Relaxed point defects in XeTe2O2F10 (P21/c)

Each is one defect in a periodic cell, named by the atoms that it adds and removes. Nearby atoms may have rearranged, and its site needn't be the most stable one. Unless it was free, the lattice is the bulk crystal's, which may come from another functional.

As in place of one Te atom (AsF40O8Te7Xe4, atomic moments summing to 0.8 μB), loosely relaxed in r2SCAN+rVV10:
60
Lattice="0 -9.4648 0 -9.974 0 -0.0449 2.912 0 -9.9135" pbc="T T T"
F -1.92 -6.106 -9.662
F 2.107 -3.471 -9.747
O -0.408 -8.306 -9.21
F -4.503 -7.632 -9.22
F 0.667 -5.888 -9.23
O -7.11 -7.88 -8.505
Te -5.807 -6.54 -8.471
Te -0.747 -6.679 -8.351
F -4.535 -5.203 -8.367
F -0.307 -2.393 -8.14
F -5.994 -2.362 -8.001
F -7.015 -5.37 -7.698
F -3.428 -2.596 -7.561
F -1.025 -5.07 -7.473
F -2.196 -7.335 -7.387
F -4.577 -0.322 -7.428
F 1.416 -0.692 -7.209
F 0.373 -7.122 -6.944
F -5.254 -7.04 -6.778
Te -4.873 -1.945 -6.587
F -1.087 -0.549 -6.583
O 1.53 -3.193 -6.374
Te 0.205 -1.858 -6.448
O -5.241 -3.592 -5.767
F -1.086 -2.974 -5.712
F -6.278 -1.161 -5.689
F -3.692 -1.418 -5.265
F -7.701 -8.174 -5.056
Xe -8.482 -4.755 -4.986
Xe -3.58 -4.742 -5.002
F 0.598 -1.241 -4.754
F -3.383 -8.076 -4.708
F -0.791 -8.242 -4.277
F -6.073 -6.58 -4.197
O -1.906 -5.857 -4.222
As -7.157 -7.735 -3.475
O -8.566 -6.374 -3.543
Te -2.227 -7.501 -3.384
F -5.945 -8.935 -3.33
F -1.837 -2.403 -3.216
F -7.436 -2.361 -3.079
F -8.389 -8.72 -2.767
F -4.861 -2.133 -2.637
F -2.461 -9.129 -2.535
F -6.034 -4.388 -2.478
F -3.681 -6.887 -2.406
F -0.06 -4.065 -2.305
F -1.11 -7.035 -1.982
F -6.843 -7.025 -1.927
Te -6.314 -2.752 -1.656
F -2.525 -4.216 -1.594
Te -1.252 -2.877 -1.526
O 0.05 -1.538 -1.531
F -7.729 -3.524 -0.757
F -2.545 -1.776 -0.77
O -6.665 -1.102 -0.844
F -5.144 -3.285 -0.323
F -9.146 -5.922 -0.246
Xe -9.954 -9.442 -0.074
Xe -4.984 -9.424 -0.106

As in place of one Te atom (AsF40O8Te7Xe4, charge +1), loosely relaxed in HSE06:
60
Lattice="0 -9.4648 0 -9.974 0 -0.0449 2.912 0 -9.9135" pbc="T T T"
F 2.1 -3.481 -9.646
F -1.824 -6.071 -9.545
O -0.405 -8.327 -9.178
F -4.489 -7.604 -9.24
F 0.742 -5.949 -8.99
F -4.319 -5.088 -8.526
Te -5.572 -6.393 -8.386
O -6.977 -7.808 -8.313
Te -0.728 -6.755 -8.231
F -0.553 -2.518 -8.099
F -5.87 -2.489 -7.966
F -6.736 -5.265 -7.551
F -2.222 -7.438 -7.381
F -3.334 -2.643 -7.445
F 1.247 -0.799 -7.439
F -4.549 -0.41 -7.423
F -1.018 -5.212 -7.271
F -6.998 -8.333 -7.018
F 0.339 -7.31 -6.831
F -4.897 -6.916 -6.778
F -1.16 -0.573 -6.608
Te -4.809 -2.009 -6.53
Te 0.108 -1.901 -6.493
O 1.416 -3.216 -6.444
O -5.135 -3.634 -5.679
F -6.274 -1.258 -5.723
F -1.127 -2.932 -5.581
F -3.711 -1.377 -5.199
Xe 1.413 -4.724 -4.953
F 0.632 -1.154 -4.896
Xe -3.542 -4.764 -4.828
F -3.39 -8.084 -4.56
F -6.268 -6.588 -4.352
F -7.218 -8.779 -4.225
F -0.794 -8.291 -4.162
O -1.911 -5.884 -4.054
O -8.649 -6.262 -3.532
Te -2.205 -7.539 -3.259
As -7.401 -7.386 -3.294
F -1.891 -2.46 -3.075
F -7.471 -2.242 -3.033
F -4.891 -2.089 -2.638
F -6.121 -4.323 -2.516
F -2.452 -9.178 -2.441
F -3.633 -6.928 -2.26
F -8.412 -8.283 -2.207
F -0.111 -4.098 -2.182
F -6.292 -7.205 -2.025
F -1.097 -7.123 -1.842
Te -6.336 -2.704 -1.659
O 0.011 -1.605 -1.481
F -2.602 -4.304 -1.437
Te -1.342 -2.984 -1.414
F -7.763 -3.451 -0.762
O -6.614 -1.073 -0.81
F -2.546 -1.826 -0.651
F -5.175 -3.313 -0.366
F -9.227 -6.012 -0.097
Xe -9.954 -0.224 -0.082
Xe -4.952 -9.456 -0.03

As in place of one Te atom (AsF40O8Te7Xe4, atomic moments summing to 0.8 μB), loosely relaxed in HSE06:
60
Lattice="0 -9.4648 0 -9.974 0 -0.0449 2.912 0 -9.9135" pbc="T T T"
F -1.921 -6.108 -9.669
F 2.091 -3.464 -9.741
O -0.445 -8.314 -9.216
F -4.497 -7.648 -9.235
F 0.648 -5.9 -9.23
O -7.083 -7.903 -8.545
Te -5.797 -6.565 -8.486
Te -0.762 -6.691 -8.362
F -4.529 -5.233 -8.379
F -0.318 -2.4 -8.118
F -5.974 -2.364 -7.984
F -6.997 -5.402 -7.708
F -1.044 -5.092 -7.485
F -3.42 -2.61 -7.538
F -2.201 -7.349 -7.403
F -4.553 -0.342 -7.418
F 1.398 -0.706 -7.204
F 0.356 -7.134 -6.963
F -5.243 -7.064 -6.802
Te -4.859 -1.953 -6.576
F -1.09 -0.558 -6.567
O 1.518 -3.191 -6.366
Te 0.197 -1.863 -6.436
O -5.21 -3.588 -5.754
F -1.08 -2.981 -5.703
F -6.259 -1.166 -5.69
F -3.69 -1.421 -5.256
F -7.693 -8.164 -5.058
Xe -8.502 -4.742 -5.013
Xe -3.596 -4.724 -4.976
F 0.588 -1.254 -4.75
F -3.378 -8.077 -4.721
F -0.803 -8.225 -4.281
F -6.071 -6.576 -4.213
O -1.952 -5.85 -4.236
O -8.549 -6.36 -3.584
As -7.144 -7.728 -3.489
Te -2.238 -7.49 -3.401
F -5.935 -8.923 -3.35
F -1.844 -2.386 -3.191
F -7.417 -2.344 -3.048
F -8.36 -8.717 -2.779
F -4.856 -2.116 -2.608
F -2.481 -9.107 -2.55
F -6.018 -4.364 -2.462
F -3.686 -6.871 -2.432
F -0.077 -4.04 -2.293
F -6.828 -7.022 -1.951
F -1.127 -7.029 -2.004
F -2.531 -4.195 -1.581
Te -6.3 -2.742 -1.635
Te -1.261 -2.864 -1.51
O 0.023 -1.526 -1.5
F -2.551 -1.773 -0.753
O -6.625 -1.102 -0.819
F -7.713 -3.506 -0.746
F -9.131 -5.939 -0.251
F -5.143 -3.283 -0.308
Xe -4.994 -9.444 -0.063
Xe 0.012 -9.421 -0.066

As in place of one Te atom (AsF40O8Te7Xe4, charge -1), loosely relaxed in HSE06:
60
Lattice="0 -9.4648 0 -9.974 0 -0.0449 2.912 0 -9.9135" pbc="T T T"
F -1.915 -6.104 -9.656
F 2.069 -3.439 -9.73
O -0.437 -8.309 -9.264
F -4.483 -7.664 -9.186
F 0.653 -5.906 -9.229
O -7.072 -7.904 -8.547
Te -5.789 -6.564 -8.477
Te -0.751 -6.714 -8.364
F -4.513 -5.236 -8.375
F -0.368 -2.396 -8.16
F -5.975 -2.39 -7.981
F -6.989 -5.389 -7.731
F -1.045 -5.134 -7.466
F -3.438 -2.635 -7.521
F -2.192 -7.389 -7.415
F -4.561 -0.367 -7.417
F 1.38 -0.718 -7.247
F 0.368 -7.187 -6.984
F -5.251 -7.045 -6.784
Te -4.877 -1.972 -6.562
F -1.055 -0.608 -6.567
Te 0.232 -1.942 -6.464
O 1.479 -3.265 -6.406
O -5.209 -3.604 -5.73
F -1.114 -3 -5.728
F -6.276 -1.179 -5.692
F -3.709 -1.425 -5.245
F -7.643 -8.133 -5.056
Xe -3.584 -4.737 -4.963
Xe -8.457 -4.922 -4.876
F 0.596 -1.292 -4.774
F -3.379 -8.073 -4.696
F -0.818 -8.258 -4.278
O -1.937 -5.855 -4.224
F -6.008 -6.543 -4.145
As -7.202 -7.631 -3.453
F -6.004 -8.892 -3.374
Te -2.221 -7.494 -3.388
O -8.478 -6.343 -3.438
F -1.848 -2.391 -3.193
F -7.426 -2.324 -3.038
F -8.383 -8.696 -2.738
F -4.863 -2.083 -2.579
F -2.482 -9.106 -2.526
F -5.999 -4.341 -2.462
F -3.651 -6.86 -2.401
F -0.095 -4.05 -2.259
F -1.109 -7.041 -1.989
F -6.71 -7.134 -1.854
F -2.553 -4.174 -1.567
Te -6.317 -2.732 -1.633
Te -1.269 -2.852 -1.507
O 0.022 -1.522 -1.507
F -2.556 -1.747 -0.77
O -6.644 -1.106 -0.789
F -7.725 -3.509 -0.746
F -9.099 -5.956 -0.253
F -5.162 -3.278 -0.302
Xe -9.953 -9.433 -0.101
Xe -5.004 -9.421 -0.095

P in place of one Te atom (F40O8PTe7Xe4, charge -1), loosely relaxed in r2SCAN+rVV10:
60
Lattice="0 -9.4648 0 -9.974 0 -0.0449 2.912 0 -9.9135" pbc="T T T"
F -1.933 -6.165 -9.657
F 2.088 -3.477 -9.698
O -0.452 -8.407 -9.19
F -4.481 -7.655 -9.171
F 0.663 -5.968 -9.234
O -7.073 -7.906 -8.474
Te -5.79 -6.547 -8.462
Te -0.758 -6.795 -8.369
F -4.53 -5.203 -8.37
F -0.351 -2.331 -8.148
F -5.982 -2.387 -7.977
F -7.008 -5.371 -7.712
F -1.012 -5.164 -7.496
F -3.409 -2.597 -7.521
F -2.217 -7.381 -7.355
F -4.585 -0.33 -7.412
F 1.392 -0.639 -7.207
F 0.364 -7.189 -6.932
F -5.249 -7.011 -6.75
Te -4.865 -1.954 -6.569
Te 0.2 -1.837 -6.456
F -1.094 -0.522 -6.522
O 1.521 -3.157 -6.43
O -5.215 -3.598 -5.742
F -1.088 -2.961 -5.724
F -6.281 -1.169 -5.688
F -7.661 -8.179 -5.181
F -3.7 -1.401 -5.24
Xe -8.498 -4.696 -4.954
Xe -3.554 -4.696 -4.921
F 0.61 -1.245 -4.751
F -3.374 -8.038 -4.681
F -0.792 -8.249 -4.262
F -5.954 -6.477 -4.212
O -1.873 -5.832 -4.167
Te -7.242 -7.596 -3.474
O -8.558 -6.269 -3.488
F -5.953 -8.912 -3.414
Te -2.207 -7.485 -3.355
F -1.808 -2.437 -3.197
F -7.3 -2.344 -2.915
F -8.449 -8.787 -2.739
F -2.463 -9.12 -2.528
F -6.059 -4.211 -2.477
F -5.049 -2.158 -2.515
F -3.657 -6.864 -2.379
F -0.057 -4.097 -2.244
F -1.076 -7.063 -1.952
F -6.695 -7.123 -1.776
P -6.313 -2.803 -1.714
F -2.519 -4.243 -1.566
Te -1.25 -2.904 -1.491
O 0.044 -1.555 -1.51
F -7.564 -3.437 -0.927
O -6.673 -1.315 -0.942
F -2.544 -1.793 -0.765
F -5.314 -3.245 -0.529
F -9.121 -5.97 -0.254
Xe -5.118 -0.217 -0.159
Xe -9.936 -0.011 -0.062

P in place of one Te atom (F40O8PTe7Xe4, charge +1), loosely relaxed in r2SCAN+rVV10:
60
Lattice="0 -9.4648 0 -9.974 0 -0.0449 2.912 0 -9.9135" pbc="T T T"
Xe -7.037 -0.039 -9.951
F -6.357 -5.865 -9.933
F 2.139 -3.486 -9.789
F -1.889 -6.102 -9.627
F -4.519 -7.607 -9.336
O -0.4 -8.328 -9.156
F 0.697 -5.917 -9.105
O -7.043 -8.004 -8.393
Te -5.776 -6.636 -8.363
Te -0.759 -6.702 -8.292
F -4.514 -5.296 -8.231
F -5.872 -2.579 -8.114
F -0.301 -2.391 -8.096
F -4.474 -0.489 -7.671
F -3.301 -2.761 -7.583
F -2.237 -7.362 -7.378
F -6.946 -5.559 -7.41
F -1.036 -5.101 -7.398
F 1.394 -0.652 -7.193
F 0.315 -7.188 -6.856
F -5.121 -7.249 -6.732
Te -4.782 -2.049 -6.717
F -1.129 -0.513 -6.556
O 1.592 -3.1 -6.361
Te 0.176 -1.797 -6.424
F -6.229 -1.201 -5.944
O -5.176 -3.615 -5.757
F -1.032 -2.96 -5.649
F -3.662 -1.398 -5.399
F -7.806 -8.078 -5.123
Xe -8.49 -4.663 -5.079
Xe -3.523 -4.764 -4.982
F 0.619 -1.171 -4.744
F -3.379 -8.122 -4.545
O -1.849 -5.914 -4.221
F -0.765 -8.335 -4.134
F -6.231 -9.097 -3.86
P -7.213 -7.919 -3.728
O -8.426 -6.583 -3.624
F -6.107 -6.883 -3.519
Te -2.18 -7.498 -3.279
F -1.905 -2.357 -3.206
F -7.381 -2.334 -3.099
F -4.818 -2.058 -2.66
F -5.921 -4.357 -2.584
F -7.908 -8.502 -2.505
F -0.083 -4.011 -2.394
F -2.446 -9.071 -2.342
F -3.612 -6.801 -2.322
F -8.255 -6.012 -2.322
F -1.016 -6.993 -1.93
Te -6.241 -2.762 -1.693
F -2.518 -4.237 -1.612
O 0.018 -1.515 -1.562
Te -1.274 -2.874 -1.544
F -7.64 -3.599 -0.83
O -6.624 -1.134 -0.849
F -2.557 -1.808 -0.727
F -5.066 -3.312 -0.379
Xe -4.967 -9.458 -0.05

P in place of one Te atom (F40O8PTe7Xe4, atomic moments summing to 0.9 μB), loosely relaxed in r2SCAN+rVV10:
60
Lattice="0 -9.4648 0 -9.974 0 -0.0449 2.912 0 -9.9135" pbc="T T T"
F 2.12 -3.466 -9.752
F -1.925 -6.127 -9.626
O -0.419 -8.338 -9.198
F -4.49 -7.628 -9.211
F 0.659 -5.912 -9.214
O -7.098 -7.887 -8.516
Te -5.805 -6.538 -8.478
F -4.535 -5.198 -8.371
Te -0.745 -6.713 -8.327
F -0.299 -2.437 -8.121
F -5.989 -2.365 -7.979
F -7.019 -5.363 -7.723
F -3.427 -2.623 -7.523
F -2.189 -7.381 -7.362
F -1.018 -5.113 -7.435
F -4.563 -0.332 -7.42
F 1.427 -0.733 -7.206
F 0.386 -7.173 -6.935
F -5.265 -7.021 -6.775
Te -4.871 -1.945 -6.564
F -1.068 -0.597 -6.559
O 1.562 -3.232 -6.379
Te 0.228 -1.905 -6.431
O -5.239 -3.583 -5.728
F -1.053 -3.027 -5.686
F -6.273 -1.15 -5.673
F -3.689 -1.413 -5.245
Xe -8.408 -4.789 -4.978
Xe -3.583 -4.753 -4.979
F -7.678 -8.071 -4.939
F -3.404 -8.084 -4.684
F 0.624 -1.277 -4.743
F -0.808 -8.27 -4.262
O -1.904 -5.876 -4.225
F -6.122 -6.661 -4.112
P -7.161 -7.709 -3.471
O -8.427 -6.408 -3.494
F -6.089 -8.854 -3.377
Te -2.237 -7.511 -3.372
F -1.856 -2.4 -3.213
F -7.445 -2.349 -3.068
F -8.323 -8.609 -2.836
F -4.875 -2.101 -2.613
F -2.482 -9.131 -2.509
F -6.036 -4.376 -2.483
F -3.679 -6.88 -2.387
F -0.066 -4.061 -2.317
F -6.84 -7.103 -2.018
F -1.106 -7.042 -1.983
F -2.527 -4.218 -1.585
Te -6.327 -2.748 -1.648
O 0.043 -1.534 -1.551
Te -1.256 -2.877 -1.529
F -7.743 -3.53 -0.76
F -2.543 -1.779 -0.758
O -6.694 -1.109 -0.819
F -9.134 -5.931 -0.26
F -5.161 -3.293 -0.316
Xe -5.012 -9.453 -0.067
Xe -9.947 -9.431 -0.112

P in place of one Te atom (F40O8PTe7Xe4, charge +1), loosely relaxed in HSE06:
60
Lattice="0 -9.4648 0 -9.974 0 -0.0449 2.912 0 -9.9135" pbc="T T T"
F -6.324 -5.861 -9.947
F 2.122 -3.468 -9.776
F -1.89 -6.112 -9.645
F -4.509 -7.607 -9.332
O -0.436 -8.335 -9.163
F 0.68 -5.931 -9.135
O -7.026 -7.992 -8.44
Te -5.769 -6.634 -8.378
Te -0.765 -6.711 -8.315
F -4.507 -5.304 -8.236
F -5.855 -2.587 -8.091
F -0.343 -2.381 -8.069
F -3.299 -2.761 -7.55
F -4.466 -0.505 -7.646
F -2.233 -7.362 -7.396
F -6.935 -5.553 -7.439
F -1.043 -5.115 -7.43
F 1.363 -0.667 -7.187
F 0.315 -7.179 -6.889
F -5.13 -7.245 -6.752
Te -4.777 -2.054 -6.695
F -1.144 -0.509 -6.522
O 1.543 -3.109 -6.355
Te 0.148 -1.794 -6.408
F -6.228 -1.221 -5.935
O -5.14 -3.612 -5.736
F -1.049 -2.956 -5.637
F -3.672 -1.392 -5.381
F -7.76 -8.092 -5.143
Xe 1.475 -4.648 -5.058
Xe -3.531 -4.778 -4.983
F 0.609 -1.183 -4.74
F -3.385 -8.135 -4.555
F -0.784 -8.326 -4.159
O -1.889 -5.921 -4.241
F -6.208 -9.092 -3.856
P -7.194 -7.912 -3.738
O -8.386 -6.591 -3.657
F -6.087 -6.885 -3.531
Te -2.191 -7.497 -3.304
F -1.904 -2.33 -3.178
F -7.37 -2.344 -3.057
F -5.911 -4.359 -2.553
F -4.814 -2.076 -2.632
F -7.88 -8.501 -2.512
F -2.452 -9.06 -2.364
F -8.246 -6.017 -2.382
F -0.087 -3.976 -2.372
F -3.611 -6.806 -2.342
F -1.029 -6.996 -1.964
Te -6.229 -2.772 -1.665
F -2.518 -4.207 -1.603
Te -1.279 -2.853 -1.525
O -0.005 -1.496 -1.519
F -7.62 -3.603 -0.804
O -6.582 -1.152 -0.82
F -2.558 -1.796 -0.707
F -5.062 -3.329 -0.358
Xe -9.955 -0.014 -0.053
Xe -4.967 0.001 -0.045

P in place of one Te atom (F40O8PTe7Xe4, atomic moments summing to 0.8 μB), loosely relaxed in HSE06:
60
Lattice="0 -9.4648 0 -9.974 0 -0.0449 2.912 0 -9.9135" pbc="T T T"
F 2.107 -3.461 -9.749
F -1.924 -6.127 -9.634
O -0.446 -8.338 -9.207
F -4.485 -7.642 -9.23
F 0.645 -5.924 -9.215
O -7.072 -7.907 -8.546
Te -5.795 -6.562 -8.491
F -4.53 -5.228 -8.382
Te -0.756 -6.723 -8.339
F -0.304 -2.452 -8.096
F -5.967 -2.368 -7.964
F -7.002 -5.396 -7.73
F -3.415 -2.626 -7.509
F -2.192 -7.385 -7.377
F -1.032 -5.134 -7.445
F -4.536 -0.35 -7.41
F 1.412 -0.753 -7.195
F 0.371 -7.178 -6.952
F -5.257 -7.046 -6.796
Te -4.854 -1.952 -6.556
F -1.071 -0.614 -6.543
O 1.547 -3.241 -6.353
Te 0.221 -1.916 -6.417
O -5.208 -3.581 -5.723
F -1.045 -3.038 -5.672
F -6.251 -1.153 -5.677
F -3.685 -1.414 -5.237
Xe -8.429 -4.791 -4.99
Xe -3.587 -4.727 -4.962
F -7.677 -8.069 -4.941
F -3.402 -8.087 -4.697
F 0.618 -1.291 -4.738
F -0.825 -8.259 -4.27
O -1.951 -5.871 -4.241
F -6.126 -6.656 -4.13
P -7.161 -7.696 -3.484
O -8.429 -6.396 -3.535
F -6.089 -8.833 -3.396
Te -2.247 -7.501 -3.39
F -1.866 -2.382 -3.187
F -7.426 -2.335 -3.043
F -8.306 -8.599 -2.846
F -4.872 -2.091 -2.59
F -2.5 -9.109 -2.524
F -6.02 -4.355 -2.468
F -3.684 -6.863 -2.416
F -0.087 -4.035 -2.309
F -6.837 -7.093 -2.045
F -1.122 -7.038 -2.004
F -2.531 -4.197 -1.572
Te -6.316 -2.739 -1.629
Te -1.265 -2.862 -1.513
O 0.017 -1.519 -1.514
F -7.727 -3.517 -0.752
O -6.646 -1.105 -0.803
F -2.549 -1.776 -0.74
F -9.12 -5.948 -0.263
F -5.158 -3.287 -0.304
Xe -9.954 -9.431 -0.106
Xe -5.006 -9.447 -0.055

P in place of one Te atom (F40O8PTe7Xe4, charge -1), loosely relaxed in HSE06:
60
Lattice="0 -9.4648 0 -9.974 0 -0.0449 2.912 0 -9.9135" pbc="T T T"
F -1.919 -6.126 -9.656
F 2.076 -3.447 -9.736
O -0.441 -8.324 -9.247
F -4.484 -7.655 -9.204
F 0.649 -5.919 -9.232
O -7.07 -7.905 -8.552
Te -5.792 -6.561 -8.487
Te -0.753 -6.722 -8.358
F -4.516 -5.234 -8.385
F -0.338 -2.409 -8.141
F -5.977 -2.376 -7.979
F -6.993 -5.387 -7.742
F -1.051 -5.136 -7.473
F -3.441 -2.627 -7.523
F -2.194 -7.392 -7.405
F -4.56 -0.356 -7.416
F 1.392 -0.716 -7.218
F 0.368 -7.184 -6.976
F -5.256 -7.04 -6.791
Te -4.877 -1.961 -6.56
F -1.043 -0.63 -6.552
O 1.512 -3.262 -6.374
Te 0.254 -1.957 -6.439
O -5.206 -3.597 -5.733
F -1.097 -3.019 -5.714
F -6.267 -1.162 -5.682
F -3.704 -1.421 -5.246
Xe -3.585 -4.747 -4.979
F -7.622 -8.068 -4.941
Xe -8.406 -4.958 -4.845
F -3.397 -8.078 -4.698
F 0.595 -1.293 -4.748
F -0.831 -8.268 -4.283
O -1.942 -5.864 -4.24
F -6.087 -6.621 -4.083
P -7.204 -7.621 -3.458
F -6.117 -8.804 -3.396
Te -2.233 -7.498 -3.396
O -8.387 -6.398 -3.439
F -1.853 -2.393 -3.193
F -7.429 -2.32 -3.038
F -8.321 -8.587 -2.814
F -4.869 -2.069 -2.584
F -2.498 -9.106 -2.529
F -5.992 -4.336 -2.466
F -3.659 -6.857 -2.409
F -0.091 -4.049 -2.267
F -6.761 -7.166 -1.974
F -1.118 -7.043 -2
F -2.547 -4.183 -1.572
Te -6.318 -2.729 -1.635
Te -1.267 -2.857 -1.511
O 0.022 -1.523 -1.51
F -2.556 -1.757 -0.768
O -6.652 -1.104 -0.791
F -7.721 -3.513 -0.748
F -9.105 -5.956 -0.263
F -5.158 -3.273 -0.307
Xe -9.953 -9.433 -0.106
Xe -5.013 -9.419 -0.091

Ta in place of one Te atom (F40O8TaTe7Xe4, charge +1), loosely relaxed in r2SCAN+rVV10:
60
Lattice="0 -9.4648 0 -9.974 0 -0.0449 2.912 0 -9.9135" pbc="T T T"
F -1.93 -6.105 -9.666
F 2.067 -3.47 -9.702
O -0.443 -8.323 -9.178
F -4.511 -7.658 -9.185
F 0.656 -5.921 -9.246
O -7.117 -7.892 -8.526
Te -5.795 -6.534 -8.463
Te -0.77 -6.659 -8.343
F -4.523 -5.205 -8.342
F -0.327 -2.367 -8.138
F -5.994 -2.394 -7.985
F -7.026 -5.386 -7.7
F -1.025 -5.041 -7.482
F -3.426 -2.597 -7.544
F -2.215 -7.305 -7.372
F -4.61 -0.326 -7.427
F 1.414 -0.683 -7.221
F 0.358 -7.106 -6.945
F -5.279 -7.068 -6.773
Te -4.876 -1.948 -6.582
F -1.081 -0.495 -6.571
Te 0.189 -1.826 -6.45
O 1.487 -3.208 -6.37
O -5.217 -3.614 -5.752
F -1.106 -2.931 -5.712
F -6.301 -1.206 -5.679
F -7.733 -8.205 -5.252
F -3.713 -1.412 -5.251
Xe -3.551 -4.722 -4.984
Xe -8.533 -4.8 -4.937
F 0.627 -1.242 -4.757
F -3.349 -8.041 -4.707
F -0.764 -8.199 -4.29
F -5.979 -6.47 -4.274
O -1.889 -5.815 -4.183
O -8.566 -6.275 -3.581
Ta -7.069 -7.842 -3.516
F -5.729 -9.134 -3.356
Te -2.197 -7.495 -3.372
F -1.809 -2.406 -3.188
F -7.413 -2.405 -3.052
F -8.501 -8.814 -2.735
F -4.834 -2.222 -2.591
F -2.424 -9.131 -2.538
F -3.656 -6.889 -2.397
F -6.046 -4.457 -2.423
F -0.066 -4.076 -2.238
F -1.088 -7.029 -1.966
F -6.771 -7.054 -1.808
F -2.56 -4.23 -1.579
Te -6.302 -2.814 -1.622
Te -1.283 -2.904 -1.488
O 0.042 -1.552 -1.478
O -6.64 -1.119 -0.856
F -2.563 -1.774 -0.762
F -7.743 -3.514 -0.713
F -5.163 -3.314 -0.257
F -9.138 -5.94 -0.24
Xe -5.013 -9.419 -0.07
Xe -0.015 -9.432 -0.039

Ta in place of one Te atom (F40O8TaTe7Xe4, charge -1), loosely relaxed in r2SCAN+rVV10:
60
Lattice="0 -9.4648 0 -9.974 0 -0.0449 2.912 0 -9.9135" pbc="T T T"
F 2.076 -3.482 -9.72
F -1.91 -6.175 -9.617
F -4.466 -7.648 -9.191
F 0.685 -5.932 -9.204
O -0.388 -8.377 -9.138
O -7.055 -7.937 -8.451
Te -5.785 -6.566 -8.462
F -4.537 -5.21 -8.373
Te -0.72 -6.762 -8.323
F -0.324 -2.364 -8.157
F -5.984 -2.389 -7.977
F -7.002 -5.398 -7.699
F -0.995 -5.136 -7.46
F -3.413 -2.612 -7.535
F -4.574 -0.333 -7.456
F -2.172 -7.37 -7.314
F 1.389 -0.649 -7.218
F 0.407 -7.151 -6.892
F -5.215 -7.034 -6.763
Te -4.857 -1.941 -6.581
F -1.112 -0.547 -6.582
Te 0.197 -1.846 -6.464
O 1.537 -3.147 -6.406
O -5.217 -3.567 -5.72
F -1.089 -2.975 -5.734
F -6.261 -1.131 -5.708
F -3.672 -1.373 -5.28
F -7.694 -8.277 -5.186
Xe -8.499 -4.728 -4.974
Xe -3.555 -4.689 -4.932
F 0.556 -1.208 -4.77
F -3.375 -8.037 -4.679
F -0.792 -8.233 -4.275
F -5.937 -6.613 -4.298
O -1.882 -5.824 -4.166
Te -7.243 -7.662 -3.499
O -8.535 -6.312 -3.521
F -5.982 -9.005 -3.405
Te -2.205 -7.48 -3.357
F -1.817 -2.414 -3.21
F -7.514 -2.35 -3.168
F -8.47 -8.811 -2.732
F -6.004 -4.512 -2.668
F -4.846 -2.102 -2.67
F -2.448 -9.117 -2.531
F -3.657 -6.874 -2.373
F -0.099 -4.106 -2.28
F -1.075 -7.053 -1.955
F -6.677 -7.167 -1.812
Ta -6.349 -2.862 -1.727
F -2.549 -4.223 -1.583
Te -1.265 -2.898 -1.509
O 0.044 -1.56 -1.517
F -7.841 -3.591 -0.792
F -2.539 -1.772 -0.769
O -6.665 -1.117 -0.823
F -9.145 -6.009 -0.251
F -5.154 -3.369 -0.327
Xe -5.082 -0.071 -0.073
Xe -9.947 -0.004 -0.077

Ta in place of one Te atom (F40O8TaTe7Xe4, atomic moments summing to 0.8 μB), loosely relaxed in r2SCAN+rVV10:
60
Lattice="0 -9.4648 0 -9.974 0 -0.0449 2.912 0 -9.9135" pbc="T T T"
F -1.933 -6.125 -9.67
F 2.061 -3.481 -9.707
O -0.412 -8.321 -9.162
F -4.509 -7.657 -9.18
F 0.65 -5.901 -9.237
O -7.116 -7.897 -8.484
Te -5.813 -6.557 -8.447
Te -0.767 -6.671 -8.345
F -4.54 -5.22 -8.341
F -0.344 -2.348 -8.148
F -6 -2.382 -7.981
F -7.019 -5.383 -7.676
F -1.048 -5.048 -7.498
F -3.436 -2.594 -7.535
F -2.213 -7.314 -7.369
F -4.602 -0.328 -7.424
F 1.406 -0.672 -7.221
F 0.355 -7.088 -6.932
F -5.259 -7.058 -6.754
Te -4.887 -1.946 -6.57
F -1.072 -0.509 -6.56
Te 0.204 -1.846 -6.453
O 1.504 -3.187 -6.407
O -5.243 -3.58 -5.725
F -1.111 -2.936 -5.72
F -6.301 -1.156 -5.685
F -3.715 -1.391 -5.25
F -7.743 -8.19 -5.219
Xe -3.556 -4.706 -4.982
Xe 1.423 -4.744 -4.935
F 0.613 -1.237 -4.756
F -3.342 -8.038 -4.707
F -0.752 -8.19 -4.275
F -5.995 -6.47 -4.251
O -1.883 -5.812 -4.183
O -8.598 -6.305 -3.576
Ta -7.044 -7.871 -3.49
Te -2.193 -7.471 -3.371
F -5.69 -9.14 -3.339
F -1.816 -2.42 -3.198
F -7.405 -2.39 -3.052
F -8.473 -8.844 -2.725
F -4.83 -2.222 -2.579
F -2.422 -9.111 -2.545
F -3.666 -6.882 -2.4
F -6.053 -4.444 -2.415
F -0.071 -4.093 -2.251
F -1.092 -7.021 -1.954
F -6.794 -7.035 -1.809
F -2.549 -4.218 -1.578
Te -6.309 -2.798 -1.611
Te -1.262 -2.892 -1.496
O 0.056 -1.571 -1.493
F -2.557 -1.772 -0.771
O -6.637 -1.122 -0.839
F -7.748 -3.526 -0.718
F -5.168 -3.322 -0.253
F -9.145 -5.939 -0.224
Xe -9.949 -9.464 -0.053
Xe -4.983 -9.452 -0.029
